Relaxed crystal structures

Sn4SbTe7 (P-3m1), relaxed in vdW-DF-cx:
{"group": "P-3m1", "cell": {"a": 4.262, "c": 23.862}, "sites": [["Sn", "2d", "1/3", "2/3", 0.1679], ["Sn", "2d", "1/3", "2/3", 0.4182], ["Sb", "1a", 0, 0, 0], ["Te", "1b", 0, 0, 0.5], ["Te", "2c", 0, 0, 0.2374], ["Te", "2d", "1/3", "2/3", 0.6522], ["Te", "2d", "1/3", "2/3", 0.9227]]}

CaYTe2 (P-3m1), relaxed in vdW-DF-cx:
{"group": "P-3m1", "cell": {"a": 4.372, "c": 21.444}, "sites": [["Y", "1a", 0, 0, 0], ["Y", "2d", "1/3", "2/3", 0.8406], ["Ca", "2d", "1/3", "2/3", 0.329], ["Ca", "1b", 0, 0, 0.5], ["Te", "2d", "1/3", "2/3", 0.0801], ["Te", "2c", 0, 0, 0.2429], ["Te", "2d", "1/3", "2/3", 0.5861]]}

Pb5BiTe6 (P-3m1), relaxed in vdW-DF-cx:
{"group": "P-3m1", "cell": {"a": 4.645, "c": 21.575}, "sites": [["Bi", "1a", 0, 0, 0], ["Pb", "2d", "1/3", "2/3", 0.8339], ["Pb", "2d", "1/3", "2/3", 0.3325], ["Pb", "1b", 0, 0, 0.5], ["Te", "2d", "1/3", "2/3", 0.0785], ["Te", "2c", 0, 0, 0.2464], ["Te", "2d", "1/3", "2/3", 0.5846]]}

Pb5SnTe6 (P-3m1), relaxed in vdW-DF-cx:
{"group": "P-3m1", "cell": {"a": 4.554, "c": 22.328}, "sites": [["Sn", "1a", 0, 0, 0], ["Pb", "2d", "1/3", "2/3", 0.8361], ["Pb", "2d", "1/3", "2/3", 0.332], ["Pb", "1b", 0, 0, 0.5], ["Te", "2d", "1/3", "2/3", 0.0793], ["Te", "2c", 0, 0, 0.2478], ["Te", "2d", "1/3", "2/3", 0.584]]}

YMgTe2 (P-3m1), relaxed in vdW-DF-cx:
{"group": "P-3m1", "cell": {"a": 4.241, "c": 21.209}, "sites": [["Y", "1a", 0, 0, 0], ["Y", "2d", "1/3", "2/3", 0.8316], ["Mg", "2d", "1/3", "2/3", 0.3426], ["Mg", "1b", 0, 0, 0.5], ["Te", "2d", "1/3", "2/3", 0.0848], ["Te", "2c", 0, 0, 0.2583], ["Te", "2d", "1/3", "2/3", 0.5809]]}

CaInTe2 (P-3m1), relaxed in vdW-DF-cx:
{"group": "P-3m1", "cell": {"a": 4.412, "c": 21.894}, "sites": [["In", "1a", 0, 0, 0], ["In", "2d", "1/3", "2/3", 0.8361], ["Ca", "2d", "1/3", "2/3", 0.3323], ["Ca", "1b", 0, 0, 0.5], ["Te", "2d", "1/3", "2/3", 0.0767], ["Te", "2c", 0, 0, 0.2469], ["Te", "2d", "1/3", "2/3", 0.584]]}

Y3SbTe2 (P-3m1), relaxed in r2SCAN+rVV10:
{"group": "P-3m1", "cell": {"a": 4.356, "c": 21.37}, "sites": [["Te", "1a", 0, 0, 0], ["Sb", "2d", "1/3", "2/3", 0.833], ["Te", "2d", "1/3", "2/3", 0.3339], ["Te", "1b", 0, 0, 0.5], ["Y", "2d", "1/3", "2/3", 0.0873], ["Y", "2c", 0, 0, 0.2462], ["Y", "2d", "1/3", "2/3", 0.5809]]}

Lu3SbTe2 (P-3m1), relaxed in vdW-DF-cx:
{"group": "P-3m1", "cell": {"a": 4.226, "c": 20.871}, "sites": [["Lu", "1a", 0, 0, 0], ["Lu", "2d", "1/3", "2/3", 0.8399], ["Lu", "2d", "1/3", "2/3", 0.6633], ["Lu", "1b", 0, 0, 0.5], ["Sb", "2d", "1/3", "2/3", 0.0825], ["Te", "2c", 0, 0, 0.2505], ["Te", "2d", "1/3", "2/3", 0.4179]]}

In5SnTe6 (P-3m1), relaxed in vdW-DF-cx:
{"group": "P-3m1", "cell": {"a": 4.388, "c": 21.52}, "sites": [["Sn", "1a", 0, 0, 0], ["In", "2d", "1/3", "2/3", 0.8307], ["In", "2d", "1/3", "2/3", 0.3345], ["In", "1b", 0, 0, 0.5], ["Te", "2d", "1/3", "2/3", 0.0857], ["Te", "2c", 0, 0, 0.2543], ["Te", "2d", "1/3", "2/3", 0.5809]]}
